Relaxed structures from a DFT study of Cr on Ga's site at the As core of the 90° Shockley partial in GaAs (F-43m)

They can include metastable forms and reference structures, such as a clean host or a free molecule. Learned potentials proposed many of the starting structures, and made any amorphous part.

The defect in the dipole's cell (As288CrGa287, charge -3, net moment 4 μB), relaxed in r2SCAN:
576
Lattice="19.6274 -19.6999 0.0151 21.968 19.6999 -0.0305 0 0 16.0337" pbc="T T T"
As 20.425 -16.829 0.023
Ga 22.713 -16.003 0.019
As 15.677 -13.53 0.02
As 22.615 -13.548 0.014
Ga 17.992 -12.712 0.019
Ga 24.896 -12.693 0.004
As 24.86 -10.257 0.003
As 10.982 -10.245 0.02
As 17.966 -10.249 0.014
Ga 20.284 -9.435 0.011
As 20.319 -6.977 0.011
As 27.16 -7.036 -0.003
Ga 29.461 -6.278 0.012
Ga 22.636 -6.154 0.007
Ga 8.594 -6.114 0.02
Ga 15.702 -6.134 0.005
As 29.485 -3.875 0.008
As 8.501 -3.657 0.022
As 15.831 -3.678 0
As 22.754 -3.699 0.007
As 36.163 -3.725 0.042
Ga 3.803 -2.867 0.021
Ga 18.192 -2.864 0.005
Ga 25.075 -2.866 0.003
Ga 31.719 -2.949 0.045
As 18.538 -0.421 0.005
As 25.461 -0.432 -0.008
As 38.095 -0.417 0.027
Ga 1.101 0.411 0.036
Ga 20.865 0.42 -0.008
As 28.227 2.791 -0.001
As 21.158 2.87 0
As 35.422 2.854 0.027
As 14.367 3.003 -0.006
Ga 23.502 3.693 0.002
Ga 37.729 3.702 0.002
Ga 16.65 3.755 0.002
As 30.622 6.066 0.009
As 16.717 6.191 0.004
As 23.6 6.154 0
Ga 19.012 6.999 -0.002
Ga 25.938 6.959 0.005
Ga 32.942 6.958 0.004
As 19.023 9.446 0.001
As 25.956 9.427 -0.001
Ga 14.421 10.235 0.02
Ga 21.323 10.268 -0.005
Ga 28.283 10.252 0.007
As 21.274 12.723 -0.006
As 28.247 12.721 -0.005
Ga 16.647 13.53 0.01
Ga 23.578 13.542 -0.009
As 23.467 15.998 -0.013
Ga 18.796 16.83 0.005
As 3.446 -0.416 0.088
Ga 7.909 0.399 0.065
Ga 35.713 0.377 0.118
Ga 30.663 3.548 0.094
As 14.377 12.672 0.053
Ga 13.89 0.622 0.274
Ga 11.647 0.613 1.308
Ga 12.176 -6.045 1.948
As 12.239 -3.562 1.857
As 10.975 2.934 1.9
Ga 8.706 7.013 1.948
As 16.974 -16.816 2.025
Ga 19.271 -15.99 2.026
As 19.166 -13.534 2.02
As 26.047 -13.508 1.993
Ga 14.48 -12.719 2.024
Ga 21.468 -12.72 2.017
As 21.432 -10.265 2.013
As 28.306 -10.26 1.989
As 14.475 -10.239 2.014
Ga 30.62 -9.502 2.003
Ga 9.819 -9.388 2.03
Ga 16.804 -9.42 2.02
Ga 23.732 -9.44 2.012
As 30.599 -7.085 2.007
As 16.841 -6.954 2.024
As 23.756 -6.993 2.011
As 9.827 -6.893 2.019
Ga 26.061 -6.188 2.003
Ga 19.176 -6.147 2.017
As 5.022 -3.67 2.032
As 19.302 -3.688 2.024
As 26.144 -3.746 2.001
Ga 21.641 -2.858 2.01
Ga 28.444 -2.944 1.994
Ga 14.684 -2.805 1.984
Ga 35.014 -2.816 2.033
As 28.951 -0.558 1.991
As 21.947 -0.41 2.011
As 34.387 -0.448 2.02
Ga 17.504 0.414 2.035
Ga 24.3 0.415 1.971
Ga 39.263 0.423 1.992
As 31.847 2.636 2.046
As 4.237 2.871 2.008
As 17.726 2.871 2.006
As 24.659 2.863 1.998
Ga 27.058 3.64 1.997
Ga 34.131 3.626 2.016
Ga 20.034 3.699 2.006
Ga 6.491 3.752 1.967
Ga 13.219 3.824 1.971
As 27.11 6.122 2.002
As 34.129 6.12 2.001
As 13.275 6.242 2.001
As 20.137 6.157 2.002
Ga 29.468 6.916 2.022
Ga 15.578 6.997 2.006
Ga 22.451 6.983 2.002
As 15.579 9.432 2.013
As 22.477 9.444 2
As 29.472 9.417 2.007
Ga 17.867 10.26 2.003
Ga 24.795 10.266 2
As 17.817 12.706 2
As 24.76 12.729 1.998
Ga 20.103 13.537 1.996
Ga 27.078 13.568 2.002
As 19.989 15.987 1.988
Ga 22.269 16.817 1.987
As 21.957 19.274 1.995
Ga 32.848 -6.178 2.065
As 32.774 -3.737 2.117
Ga 7.341 -2.79 2.07
As 15.213 -0.396 2.064
Ga 4.646 0.422 2.075
As 7.031 -0.337 2.21
Cr 31.455 0.055 2.28
As 11.758 -0.357 3.639
Ga 35.771 0.392 3.841
Ga 11.19 -2.745 3.918
Ga 27.725 0.343 3.877
Ga 9.862 3.804 3.93
As 9.851 6.234 3.945
As 20.435 -16.825 4.029
Ga 22.725 -15.998 4.03
As 15.685 -13.531 4.021
As 22.618 -13.547 4.021
Ga 17.998 -12.713 4.023
Ga 24.908 -12.724 4.013
As 10.982 -10.253 4.03
As 17.972 -10.253 4.019
As 24.864 -10.279 4.012
Ga 27.16 -9.477 3.999
Ga 13.303 -9.381 4.01
Ga 20.288 -9.438 4.018
As 27.156 -7.05 4.008
As 20.324 -6.981 4.017
As 13.321 -6.89 3.989
Ga 29.466 -6.324 4.01
Ga 22.638 -6.153 4.012
Ga 15.677 -6.104 4.027
Ga 8.671 -5.999 4.03
As 29.446 -3.924 3.992
As 22.756 -3.7 4.011
As 36.201 -3.729 3.991
As 15.774 -3.638 4.037
As 8.697 -3.489 4.037
Ga 3.777 -2.878 4.024
Ga 25.076 -2.878 3.997
Ga 18.158 -2.846 4.025
As 3.441 -0.422 4.028
As 25.379 -0.432 3.977
As 38.143 -0.414 3.975
Ga 1.119 0.418 4.009
Ga 20.857 0.423 4.039
As 28.21 2.785 4.004
As 14.292 2.873 3.96
As 21.166 2.874 4.009
As 35.435 2.859 3.99
As 7.577 2.999 3.997
Ga 30.674 3.513 4.002
Ga 16.59 3.687 4.003
Ga 23.508 3.698 3.996
Ga 37.74 3.705 3.993
As 30.624 6.045 4.038
As 16.688 6.142 4.006
As 23.609 6.163 4.001
Ga 32.943 6.948 4.003
Ga 12.143 7.021 4.004
Ga 18.989 6.968 4.004
Ga 25.948 6.977 3.996
As 12.133 9.443 4.008
As 19.011 9.422 4.001
As 25.977 9.452 4
Ga 14.431 10.238 4.011
Ga 21.311 10.253 4.003
Ga 28.31 10.294 4
As 14.397 12.67 4.017
As 21.266 12.709 3.999
As 28.307 12.783 3.999
Ga 16.667 13.527 4.001
Ga 23.568 13.532 3.999
As 23.45 15.986 3.993
Ga 18.829 16.832 3.987
As 18.511 -0.403 4.087
Ga 14.059 0.399 4.052
Ga 31.642 -2.982 4.193
Ga 8.071 0.609 4.297
As 31.14 -0.612 4.752
Ga 10.309 0.602 5.334
As 28.864 -0.634 5.798
As 34.854 -0.452 5.923
As 10.946 2.924 5.911
As 16.965 -16.819 6.031
Ga 19.268 -15.996 6.035
As 19.164 -13.538 6.03
As 26.046 -13.504 6.031
Ga 14.505 -12.702 6.021
Ga 21.469 -12.722 6.028
As 21.432 -10.266 6.024
As 28.312 -10.26 6.003
As 14.484 -10.23 6.011
Ga 30.615 -9.477 6.028
Ga 9.818 -9.39 6.029
Ga 16.813 -9.421 6.021
Ga 23.733 -9.442 6.015
As 30.61 -7.055 6.032
As 16.851 -6.96 6.016
As 23.754 -6.994 6.018
As 9.825 -6.896 6.033
Ga 26.061 -6.199 6.012
Ga 19.185 -6.149 6.019
Ga 12.171 -6.047 6.013
As 26.125 -3.758 6.014
As 4.995 -3.7 6.02
As 19.314 -3.694 6.016
As 12.225 -3.559 6.013
Ga 28.431 -3.03 5.982
Ga 21.653 -2.862 6.015
Ga 35.085 -2.914 6.001
Ga 7.301 -2.81 6.02
As 21.991 -0.416 6.021
Ga 24.321 0.428 5.99
Ga 39.282 0.424 5.969
As 4.233 2.877 6.023
As 17.705 2.869 6.015
As 24.649 2.875 6.003
Ga 13.238 3.716 5.974
Ga 20.027 3.69 6.009
Ga 27.028 3.668 5.971
Ga 34.253 3.674 6.017
Ga 6.498 3.756 6.026
As 27.098 6.141 6.002
As 34.159 6.149 6.008
As 13.263 6.164 5.992
As 20.131 6.151 6.01
Ga 29.448 6.948 6.005
Ga 8.712 7.004 5.966
Ga 15.559 6.972 6.005
Ga 22.449 6.973 6.005
As 15.572 9.414 6.009
As 22.473 9.434 6.006
As 29.464 9.438 6.009
Ga 17.866 10.239 6.003
Ga 24.791 10.251 6.004
As 17.827 12.684 5.992
As 24.75 12.713 6.002
Ga 20.109 13.534 6.002
Ga 27.065 13.544 5.997
As 19.999 15.988 5.99
Ga 22.28 16.824 5.999
As 22 19.287 5.999
Ga 32.907 -6.274 6.058
As 32.875 -3.854 6.093
Ga 14.638 -2.776 6.064
As 6.749 -0.4 6.102
Ga 4.468 0.413 6.066
Ga 17.326 0.424 6.084
As 31.939 2.793 6.095
As 14.931 -0.327 6.206
Ga 32.591 0.39 6.384
As 10.196 -0.384 7.645
Ga 10.809 -2.771 7.92
As 25.488 -0.422 7.948
Ga 27.881 0.395 7.902
Ga 35.926 0.373 7.925
Ga 9.875 3.772 7.931
As 20.434 -16.825 8.042
Ga 22.721 -15.996 8.038
As 15.68 -13.531 8.033
As 22.626 -13.538 8.032
Ga 17.997 -12.711 8.035
Ga 24.907 -12.677 8.022
As 10.981 -10.25 8.037
As 17.968 -10.248 8.031
As 24.88 -10.235 8.02
Ga 13.312 -9.414 8.018
Ga 20.287 -9.432 8.028
Ga 27.185 -9.432 8.007
As 20.322 -6.973 8.028
As 27.205 -6.988 8.017
As 13.352 -6.938 7.995
Ga 29.514 -6.198 8.03
Ga 8.591 -6.113 8.037
Ga 15.7 -6.135 8.023
Ga 22.641 -6.149 8.024
As 36.229 -3.786 7.993
As 8.497 -3.656 8.041
As 15.831 -3.678 8.018
As 22.763 -3.691 8.024
As 29.569 -3.75 8.022
Ga 3.804 -2.869 8.041
Ga 18.192 -2.862 8.025
Ga 25.088 -2.864 8.014
As 18.547 -0.419 8.026
As 38.237 -0.433 7.998
Ga 20.878 0.422 8.015
As 28.204 2.841 7.973
As 35.452 2.821 8.022
As 7.631 2.879 8.007
As 21.161 2.873 8.017
As 14.368 3.001 8.011
Ga 30.618 3.61 8.032
Ga 23.505 3.695 8.01
Ga 37.753 3.705 8.016
Ga 16.65 3.758 8.017
As 30.609 6.102 8.017
As 9.844 6.204 7.965
As 16.716 6.194 8.014
As 23.598 6.155 8.014
Ga 12.143 6.983 7.993
Ga 19.012 6.999 8.014
Ga 25.936 6.957 8.012
Ga 32.946 6.952 8.008
As 12.136 9.41 8.002
As 19.022 9.447 8.014
As 25.954 9.426 8.014
Ga 14.437 10.201 8.023
Ga 21.323 10.265 8.012
Ga 28.28 10.253 8.015
As 14.411 12.629 8.046
As 21.276 12.719 8.009
As 28.244 12.722 8.01
Ga 16.687 13.477 8.001
Ga 23.58 13.54 8.01
As 23.468 15.995 8.006
Ga 18.849 16.802 8.002
As 3.458 -0.417 8.113
Ga 1.121 0.416 8.064
Ga 7.904 0.398 8.085
Ga 31.891 -3.028 8.154
Ga 13.89 0.621 8.293
As 32.474 -0.646 8.628
Ga 11.646 0.611 9.325
As 34.709 -0.615 9.805
As 12.239 -3.562 9.874
As 10.975 2.932 9.916
As 16.983 -16.817 10.044
Ga 19.282 -15.988 10.046
As 19.17 -13.533 10.037
As 26.047 -13.507 10.011
Ga 14.468 -12.748 10.037
Ga 21.474 -12.714 10.033
As 14.465 -10.26 10.03
As 21.44 -10.258 10.029
As 28.306 -10.259 10.007
Ga 30.615 -9.503 10.017
Ga 9.819 -9.388 10.045
Ga 16.798 -9.432 10.037
Ga 23.742 -9.428 10.027
As 30.602 -7.081 10.024
As 16.838 -6.961 10.041
As 23.772 -6.977 10.025
As 9.827 -6.892 10.036
Ga 26.079 -6.162 10.018
Ga 19.176 -6.148 10.034
Ga 12.175 -6.045 9.964
As 19.307 -3.688 10.04
As 26.178 -3.71 10.017
Ga 35.113 -3.03 10.016
Ga 21.649 -2.855 10.028
Ga 28.493 -2.918 10.027
Ga 14.684 -2.803 10.001
As 28.779 -0.463 9.965
As 21.993 -0.409 10.021
Ga 24.368 0.415 9.989
Ga 39.275 0.427 10.02
As 4.238 2.871 10.028
As 17.729 2.876 10.023
As 24.662 2.866 10.011
Ga 27.049 3.642 10.021
Ga 34.151 3.56 10.014
Ga 20.038 3.702 10.026
Ga 6.492 3.753 9.986
Ga 13.219 3.821 9.988
As 27.105 6.123 10.016
As 34.104 6.072 10.01
As 13.277 6.237 10.017
As 20.136 6.16 10.022
Ga 29.451 6.94 10.034
Ga 8.705 7.012 9.965
Ga 15.582 6.988 10.023
Ga 22.452 6.981 10.022
As 15.585 9.419 10.03
As 22.475 9.443 10.021
As 29.466 9.432 10.021
Ga 17.871 10.251 10.023
Ga 24.794 10.261 10.02
As 17.825 12.696 10.024
As 24.757 12.726 10.019
Ga 20.11 13.527 10.018
Ga 27.076 13.565 10.021
As 19.997 15.978 10.013
Ga 22.276 16.814 10.011
As 21.963 19.272 10.022
Ga 32.9 -6.327 10.089
As 5.018 -3.672 10.054
Ga 7.338 -2.791 10.089
As 15.217 -0.394 10.081
Ga 4.642 0.421 10.104
Ga 17.509 0.417 10.054
As 31.71 2.78 10.085
As 32.88 -3.917 10.161
As 7.028 -0.338 10.232
Ga 31.069 0.383 10.282
As 11.759 -0.357 11.655
Ga 11.189 -2.745 11.935
Ga 9.861 3.8 11.946
Ga 22.726 -15.998 12.05
As 15.673 -13.545 12.039
As 22.618 -13.545 12.038
Ga 17.992 -12.722 12.039
Ga 24.909 -12.72 12.03
As 10.983 -10.257 12.042
As 17.969 -10.259 12.035
As 24.866 -10.273 12.028
Ga 27.162 -9.467 12.016
Ga 13.303 -9.384 12.026
Ga 20.287 -9.439 12.033
As 20.327 -6.981 12.031
As 27.16 -7.035 12.023
As 13.322 -6.892 12.004
Ga 29.466 -6.294 12.024
Ga 15.678 -6.105 12.042
Ga 22.642 -6.149 12.027
Ga 8.671 -5.999 12.047
As 29.483 -3.883 12.022
As 22.768 -3.695 12.025
Ga 3.772 -2.879 12.048
Ga 25.09 -2.867 12.024
Ga 18.161 -2.844 12.04
As 25.416 -0.423 12.027
As 38.082 -0.428 11.963
Ga 1.098 0.414 12.049
Ga 35.694 0.398 11.968
As 28.184 2.809 12.05
As 14.294 2.873 11.977
As 21.173 2.872 12.026
As 35.411 2.851 12.014
As 7.577 2.996 12.013
Ga 16.591 3.689 12.022
Ga 23.519 3.69 12.026
Ga 37.741 3.689 12.006
As 16.688 6.145 12.029
As 9.85 6.229 11.959
As 23.612 6.157 12.021
Ga 32.946 6.944 12.023
Ga 12.142 7.015 12.017
Ga 18.988 6.972 12.027
Ga 25.952 6.967 12.025
As 12.132 9.435 12.019
As 19.007 9.427 12.03
As 25.978 9.445 12.02
Ga 14.441 10.196 12.043
Ga 21.309 10.254 12.026
Ga 28.308 10.293 12.024
As 21.261 12.711 12.028
As 28.306 12.782 12.017
Ga 16.676 13.499 12.036
Ga 23.565 13.531 12.021
As 23.443 15.986 12.021
Ga 18.834 16.819 12.013
As 20.436 -16.826 12.052
As 36.216 -3.756 12.061
As 15.777 -3.638 12.052
As 8.697 -3.49 12.053
Ga 31.732 -3.029 12.13
As 3.427 -0.424 12.055
As 18.528 -0.402 12.099
Ga 27.778 0.347 12.052
Ga 14.059 0.4 12.068
Ga 20.883 0.42 12.051
Ga 30.595 3.612 12.104
As 30.605 6.102 12.06
As 14.417 12.616 12.071
Ga 8.073 0.607 12.316
As 31.295 -0.65 12.434
Ga 10.312 0.602 13.35
As 10.947 2.924 13.928
As 19.156 -13.544 14.047
As 26.043 -13.508 14.046
Ga 14.505 -12.701 14.044
Ga 21.462 -12.726 14.043
As 21.428 -10.268 14.039
As 28.306 -10.268 14.017
As 14.485 -10.229 14.027
Ga 30.609 -9.485 14.034
Ga 9.819 -9.391 14.047
Ga 16.813 -9.421 14.038
Ga 23.73 -9.44 14.03
As 30.592 -7.068 14.04
As 16.853 -6.96 14.031
As 23.754 -6.991 14.033
As 9.826 -6.897 14.047
Ga 26.06 -6.185 14.029
Ga 19.186 -6.149 14.034
Ga 12.172 -6.047 14.028
As 4.996 -3.702 14.039
As 19.316 -3.694 14.029
As 26.142 -3.74 14.032
As 12.227 -3.559 14.027
Ga 28.454 -2.99 14.031
Ga 21.656 -2.863 14.031
Ga 7.301 -2.811 14.037
As 28.97 -0.601 13.984
As 34.797 -0.464 14.036
As 22 -0.418 14.043
Ga 24.336 0.418 14.042
Ga 39.175 0.411 14.025
As 4.234 2.874 14.041
As 17.706 2.868 14.031
As 24.655 2.868 14.037
Ga 13.239 3.717 13.99
Ga 20.029 3.688 14.026
Ga 6.497 3.753 14.042
As 20.133 6.15 14.028
As 27.101 6.134 14.036
As 13.262 6.165 14.009
As 34.158 6.158 14.029
Ga 8.709 6.999 13.98
Ga 15.56 6.97 14.034
Ga 22.451 6.971 14.025
As 22.474 9.432 14.025
As 29.464 9.441 14.034
Ga 17.86 10.249 14.035
Ga 24.792 10.249 14.024
As 17.813 12.698 14.047
As 24.75 12.711 14.02
Ga 20.097 13.543 14.03
Ga 27.066 13.543 14.017
As 19.978 16 14.034
Ga 22.263 16.829 14.026
As 21.93 19.286 14.022
As 16.947 -16.824 14.053
Ga 19.257 -16.004 14.051
Ga 32.884 -6.279 14.076
As 32.833 -3.865 14.113
Ga 35.038 -2.926 14.053
Ga 14.639 -2.776 14.078
As 6.749 -0.401 14.119
Ga 4.468 0.411 14.083
Ga 17.33 0.423 14.094
As 31.916 2.825 14.079
Ga 27.038 3.656 14.055
Ga 34.227 3.687 14.053
Ga 29.446 6.954 14.06
As 15.571 9.411 14.053
As 14.933 -0.326 14.219
Ga 32.534 0.42 14.158
As 10.2 -0.384 15.661
Ga 10.812 -2.772 15.935
Ga 9.876 3.774 15.947
Ga 27.162 -9.465 16.021
Ga 13.313 -9.41 16.035
As 13.353 -6.935 16.011
As 31.364 -0.573 15.962
Ga 27.879 0.317 16.018
As 7.633 2.88 16.023
As 9.844 6.206 15.98
Ga 12.142 6.988 16.009
As 12.131 9.415 16.016
